Relaxed surfaces of BiScO4 (P2/c)

Miller indices refer to the conventional cell with roughly a = 5.7 Å, b = 5.7 Å, c = 6.0 Å, beta = 118.9°. A slab's termination, or an adsorbate's site, needn't be the most stable one. Unless it was free, the lattice is the bulk crystal's, which may come from another functional.

A (10-1) slab (12 Bi, 48 O and 12 Sc atoms), relaxed in r2SCAN+rVV10:
72
Lattice="8.2708 0 0 0.3694 8.2625 0 0 0 30.5646" pbc="T T F"
O 3.734 8.242 7.198
O 5.038 7.992 7.293
O 1.799 5.968 7.496
Bi 4.99 4.925 8.159
O 2.687 6.72 8.178
O 7.011 4.7 8.48
O 4.451 2.967 8.722
Bi 1.102 0.482 8.905
Sc 4.395 1.062 8.905
Sc 0.412 5.382 9.018
O 8.55 7.23 9.833
O 2.844 0.414 10.035
O 4.574 5.704 10.04
O 5.481 0.271 10.347
O 8.297 1.498 10.4
O 1.167 4.222 10.353
Bi 3.342 4.059 11.299
Sc 4.311 7.298 11.353
Bi 7.178 0.05 11.488
Sc 0.17 3.111 11.723
O 3.124 5.905 12.303
O 6.159 6.997 12.43
O 7.093 1.728 12.645
O 1.858 2.812 12.627
O 0.474 7.284 12.834
O 7.348 4.317 12.885
O 3.211 0.115 12.958
O 4.454 3.107 13.015
Sc 2.338 6.956 13.881
Bi 3.093 1.874 14.017
Bi 7.333 6.068 13.973
Sc 6.211 2.878 14.084
O 0.881 5.755 14.877
O 1.7 0.537 15.04
O 6.017 4.75 15.024
O 4.821 1.678 15.138
O 3.402 6.143 15.38
O 2.207 3.071 15.495
O 6.523 7.284 15.479
O 7.343 2.066 15.641
Sc 2.012 4.943 16.435
Bi 0.89 1.753 16.546
Bi 5.13 5.947 16.502
Sc 5.886 0.865 16.638
O 3.769 4.714 17.503
O 0.875 3.504 17.633
O 5.012 7.706 17.561
O 7.749 0.537 17.685
O 6.365 5.009 17.892
O 1.13 6.093 17.873
O 2.065 0.824 18.089
O 5.099 1.916 18.216
Sc 8.053 4.71 18.796
Bi 1.046 7.771 19.031
Sc 3.912 0.523 19.166
Bi 4.881 3.762 19.219
O 8.197 6.323 20.118
O 7.056 3.599 20.166
O 2.742 7.55 20.172
O 3.649 2.117 20.478
O 5.379 7.407 20.484
O 7.944 0.591 20.686
Sc 7.811 2.439 21.501
Sc 3.828 6.759 21.614
Bi 7.121 7.339 21.614
O 3.772 4.854 21.797
O 1.213 3.121 22.039
O 5.536 1.101 22.34
Bi 3.233 2.897 22.36
O 6.424 1.853 23.023
O 3.554 8.091 23.225
O 4.859 7.841 23.321

A (001) slab (4 Bi, 16 O and 4 Sc atoms), relaxed in r2SCAN+rVV10:
24
Lattice="5.7162 0 0 0 5.7161 0 0 0 23.8826" pbc="T T F"
O 0.657 0.822 7.435
O 3.634 3.595 7.446
Bi 4.985 2.19 7.998
Sc 2.172 5.112 8.018
O 3.543 0.77 8.505
O 0.751 3.645 8.48
O 5.006 2.212 10.136
O 2.107 5.104 10.068
Sc 3.487 0.807 10.613
Bi 0.738 3.653 10.619
O 4.969 5.058 11.11
O 2.147 2.256 11.154
O 3.57 0.79 12.729
O 0.747 3.703 12.773
Sc 2.229 2.238 13.27
Bi 4.979 5.109 13.263
O 0.71 0.834 13.747
O 3.609 3.658 13.815
O 2.173 2.275 15.377
O 4.965 5.117 15.402
Bi 0.731 0.856 15.885
Sc 3.544 3.65 15.864
O 5.059 2.223 16.448
O 2.082 5.167 16.436

A (11-1) slab (6 Bi, 24 O and 6 Sc atoms), relaxed in r2SCAN+rVV10:
36
Lattice="5.9775 0 0 2.6733 7.6291 0 0 0 24.9536" pbc="T T F"
O 5.108 1.368 7.47
O 6.493 5.132 7.514
O 2.196 0.287 8.206
O 3.584 4.092 8.206
Sc 4.802 5.864 8.336
Bi 3.439 1.96 8.37
O 1.555 2.646 9.048
O 2.89 6.475 9.003
Sc 0.333 0.876 9.137
Bi 1.714 4.782 9.078
O 4.51 1.6 10.047
O 5.805 5.502 10.035
O 0.684 0.839 11.225
O 2.016 4.624 11.161
Sc 4.856 1.572 12.035
Bi 6.172 5.306 12.087
O 5.061 3.589 12.21
O 6.446 7.376 12.232
O 2.959 2.166 12.743
O 4.247 6.008 12.721
Bi 1.848 0.449 12.867
Sc 3.163 4.183 12.918
O 7.336 4.916 13.728
O 6.003 1.131 13.792
O 2.215 0.253 14.919
O 3.509 4.155 14.906
Sc 1.71 4.879 15.816
Bi 6.305 0.974 15.875
O 6.465 3.109 15.906
O 7.803 6.909 15.951
Bi 4.581 3.795 16.584
Sc 5.891 7.52 16.617
O 4.436 1.663 16.747
O 5.824 5.469 16.748
O 1.527 0.624 17.44
O 2.912 4.387 17.484

A (110) slab (6 Bi, 24 O and 6 Sc atoms), relaxed in r2SCAN+rVV10:
36
Lattice="6.037 0 0 -2.7653 7.5962 0 0 0 24.9158" pbc="T T F"
O 4.796 2.777 7.512
O 3.376 6.584 7.454
O 1.705 1.613 8.187
O 0.266 5.464 8.179
Sc 0.382 3.251 8.337
Bi -0.915 7.184 8.381
O 2.333 4.056 8.904
O 3.774 0.239 9.028
Sc 3.598 2.422 8.951
Bi 2.167 6.065 9.128
O -0.661 2.95 10.009
O -1.998 6.733 10.042
O 3.159 2.206 11.171
O 1.84 5.975 11.165
Bi -1.018 2.831 12.033
Sc 3.645 6.552 12.138
O 0.105 1.062 12.203
O -1.252 4.87 12.238
O 0.908 3.514 12.713
O -0.5 7.302 12.678
Sc 0.639 5.62 12.777
Bi 2.031 1.744 12.883
O 3.89 2.37 13.745
O 2.444 6.196 13.75
O 1.674 1.626 14.907
O 0.246 5.439 14.874
Bi 2.117 6.106 15.788
O 3.276 4.337 15.888
O 4.716 0.519 16.012
Sc 3.452 2.154 15.965
Bi -0.838 4.988 16.535
Sc 0.63 1.324 16.579
O -0.692 2.962 16.729
O -2.019 6.707 16.736
O 2.253 1.798 17.404
O 0.908 5.588 17.462

A (22-1) slab (12 Bi, 48 O and 12 Sc atoms), relaxed in r2SCAN+rVV10:
72
Lattice="8.0839 0 0 0.0884 10.5674 0 0 0 25.143" pbc="T T F"
O 7.076 0.759 7.217
O 1.122 9.731 7.277
O 5.13 9.724 7.348
O 3.023 0.805 7.371
O 5.067 3.278 7.449
O 3.124 7.208 7.433
O 1.07 3.288 7.528
O 7.088 7.262 7.506
Sc 0.926 1.319 7.611
Bi 5.123 1.312 7.627
Sc 7.221 9.114 7.636
Bi 3.081 9.239 7.64
Sc 7.065 6.61 9.323
Bi 1.019 3.909 9.445
O 1.079 6.083 9.449
Sc 5.159 3.868 9.524
O 3.075 4.388 9.538
O 7.12 4.448 9.503
O 5.078 6 9.478
Bi 3.112 6.549 9.505
O 0.929 1.589 9.573
O 5.127 1.671 9.606
O 3.109 8.783 9.604
O 7.165 8.782 9.59
O 5.08 3.338 11.542
O 1.075 3.374 11.481
O 7.111 7.048 11.505
O 3.087 7.075 11.497
O 3.02 0.727 11.587
Bi 1.027 1.225 11.628
Sc 4.996 1.234 11.583
Bi 7.133 9.178 11.607
O 1.099 9.651 11.645
O 5.141 9.696 11.644
O 7.07 0.76 11.666
Sc 3.174 9.184 11.695
Sc 3.022 6.515 13.449
Bi 5.08 3.906 13.515
O 7.121 4.371 13.477
O 1.055 6.003 13.499
O 5.097 6.048 13.498
Bi 7.147 6.521 13.536
O 1.027 1.794 13.601
Sc 1.112 3.898 13.56
O 3.088 4.405 13.556
O 3.109 8.624 13.646
O 7.169 8.651 13.638
O 5.033 1.758 13.662
O 0.981 3.46 15.538
O 3.087 6.916 15.539
O 3.033 0.744 15.605
O 7.072 0.683 15.64
Sc 0.949 1.264 15.619
O 5.179 3.543 15.57
O 7.114 6.917 15.553
Bi 3.084 9.15 15.638
Bi 5.088 1.223 15.698
O 5.117 9.616 15.694
O 1.118 9.699 15.665
Sc 7.215 9.089 15.82
Bi 0.985 3.82 17.516
Sc 5.181 3.813 17.532
Bi 3.115 6.46 17.503
Sc 7.059 6.585 17.507
O 5.037 1.843 17.615
O 7.192 8.437 17.637
O 1.041 1.853 17.694
O 3.072 8.491 17.71
O 3.084 4.326 17.772
O 1.066 5.975 17.795
O 7.115 4.373 17.926
O 5.074 5.968 17.866

A (010) slab (8 Bi, 32 O and 8 Sc atoms), relaxed in r2SCAN+rVV10 with the first 18 atoms held:
48
Lattice="5.9775 0 0 -0.6309 10.1049 0 0 0 26.3353" pbc="T T F"
O 5.387 2.746 11.698
Bi 3.499 3.789 11.701
O 1.612 4.833 11.698
O 2.083 7.798 11.698
Bi 0.195 8.842 11.701
O 4.285 9.885 11.698
O 1.061 0.22 13.169
Bi 5.151 1.263 13.166
O 3.264 2.306 13.169
O 3.735 5.272 13.169
Bi 1.847 6.316 13.166
O -0.04 7.359 13.169
O 4.019 0.254 14.554
O 0.306 2.273 14.554
O 0.715 5.306 14.554
O 2.979 7.325 14.554
Sc 2.163 1.263 14.675
Sc 4.836 6.316 14.675
Bi 1.985 6.234 7.411
O 0.916 2.016 7.627
O 3.675 5.158 7.623
O 0.233 2.233 8.74
O 0.627 5.367 8.788
O 2.962 7.441 8.779
O 3.971 0.378 8.851
Sc 4.683 6.215 9.023
Sc 2.32 1.261 9.076
Sc 3.227 8.952 10.11
O 2.395 2.906 10.205
Sc 0.527 3.902 10.231
O 5.107 7.882 10.204
O 1.292 9.875 10.296
O 4.667 4.869 10.442
O 2.444 2.748 15.949
Sc 0.619 3.817 15.983
Sc 3.078 8.814 15.977
O 1.258 9.897 15.966
O 4.722 4.842 16.117
O 4.954 7.787 16.117
O 5.471 2.742 17.449
Bi 3.5 3.747 17.35
O 1.898 7.808 17.444
Bi 0.197 8.881 17.351
O 4.205 9.888 17.444
O 1.799 4.818 17.451
Bi 5.151 1.26 18.894
O 1.028 0.026 18.972
O 3.292 2.486 18.961

A (11-1) slab (10 Bi, 40 O and 10 Sc atoms), relaxed in r2SCAN+rVV10 with the first 24 atoms held:
60
Lattice="5.9775 0 0 2.6733 7.6291 0 0 0 32.5249" pbc="T T F"
O 2.979 2.156 12.776
O 4.285 5.996 12.799
Bi 1.847 0.448 12.938
Sc 3.184 4.176 13.015
O 5.937 1.141 13.718
O 7.305 4.936 13.691
O 2.083 0.331 15.021
O 3.388 4.165 15.049
Sc 7.509 4.925 15.724
Bi 6.173 1.024 15.801
O 6.408 3.106 15.94
O 7.714 6.945 15.964
O 4.285 1.713 16.585
O 5.653 5.503 16.561
Bi 4.521 3.794 16.724
Sc 5.857 7.522 16.801
O 1.327 0.653 17.476
O 2.633 4.487 17.504
O 4.756 3.677 18.807
O 6.062 7.511 18.834
Sc 1.532 0.642 19.51
Bi 2.868 4.37 19.587
O 1.736 2.662 19.749
O 3.104 6.452 19.726
O 5.211 1.319 7.447
O 6.599 5.09 7.516
O 2.267 0.257 8.149
O 3.662 4.059 8.159
Bi 3.524 1.923 8.31
Sc 4.883 5.831 8.276
O 2.992 6.434 9.011
Sc 0.423 0.841 9.15
O 1.66 2.605 9.058
Bi 1.809 4.742 9.091
O 4.579 1.572 9.997
O 5.862 5.485 9.991
O 0.726 0.815 11.241
O 2.048 4.61 11.187
Sc 4.85 1.571 11.983
Bi 6.166 5.311 12.037
O 5.041 3.601 12.197
O 6.425 7.381 12.211
O 5.652 1.217 20.328
O 6.942 5.066 20.314
Sc 5.844 3.247 20.542
Bi 7.2 7.136 20.488
O 2.667 0.208 21.338
O 3.99 4.003 21.283
O 6.114 3.246 22.528
O 7.504 6.963 22.534
Bi 2.906 0.076 23.434
Sc 4.293 3.977 23.375
O 3.056 2.213 23.467
O 4.397 6.014 23.514
Bi 1.192 2.895 24.215
Sc 2.506 6.617 24.249
O 1.054 0.759 24.366
O 2.449 4.561 24.376
O 6.767 7.357 25.009
O 5.482 3.499 25.078
